Relaxed surfaces of AsZr3S4 (R-3m)

Miller indices refer to the conventional cell with roughly a = 3.7 Å, c = 46.3 Å. A slab's termination, or an adsorbate's site, needn't be the most stable one. Unless it was free, the lattice is the bulk crystal's, which may come from another functional.

A (0001) slab (1 As, 4 S and 3 Zr atoms), relaxed in RPBE with the first 5 atoms held:
8
Lattice="3.7264 0 0 -1.8632 3.2271 0 0 0 27.2175" pbc="T T F"
S 0 0 4.547
Zr 1.863 1.076 5.992
S 0 2.151 7.439
S 0 0 12.294
Zr 1.863 1.076 13.711
As 0 2.151 15.401
Zr 0 0 17.09
S 1.863 1.076 18.517

A (0001) slab with O added as an adsorbate (3 As, 1 O, 12 S and 9 Zr atoms), relaxed in RPBE with the first 15 atoms held:
25
Lattice="0 6.4543 0 -5.5896 3.2271 0 0 0 27.2175" pbc="T T F"
S 0 0 4.547
S -1.863 3.227 4.547
S -3.726 6.454 4.547
Zr -1.863 1.076 5.992
Zr -3.726 4.303 5.992
Zr 0 4.303 5.992
S -3.726 2.151 7.439
S 0 2.151 7.439
S -1.863 5.379 7.439
S 0 0 12.294
S -1.863 3.227 12.294
S -3.726 6.454 12.294
Zr -1.863 1.076 13.711
Zr -3.726 4.303 13.711
Zr 0 4.303 13.711
As -3.726 2.151 15.277
As 0 2.151 15.518
As -1.863 5.379 15.518
Zr -5.41 3.123 17.346
Zr -2.043 3.123 17.346
Zr -3.726 6.662 17.346
O -3.726 2.151 18.042
S -1.554 0.897 18.703
S -0.309 4.124 18.703
S -3.726 4.66 18.703

A (0001) slab (3 As, 12 S and 9 Zr atoms), relaxed in RPBE with the first 15 atoms held:
24
Lattice="0 6.4543 0 -5.5896 3.2271 0 0 0 27.2175" pbc="T T F"
S 0 0 4.547
S -1.863 3.227 4.547
S -3.726 6.454 4.547
Zr -1.863 1.076 5.992
Zr -3.726 4.303 5.992
Zr 0 4.303 5.992
S -3.726 2.151 7.439
S 0 2.151 7.439
S -1.863 5.379 7.439
S 0 0 12.294
S -1.863 3.227 12.294
S -3.726 6.454 12.294
Zr -1.863 1.076 13.711
Zr -3.726 4.303 13.711
Zr 0 4.303 13.711
As -3.726 2.151 15.402
As 0 2.151 15.4
As -1.863 5.379 15.4
Zr -5.588 3.226 17.088
Zr -1.865 3.226 17.088
Zr -3.726 6.456 17.088
S -1.862 1.075 18.514
S -3.726 4.304 18.514
S -0.001 4.302 18.514
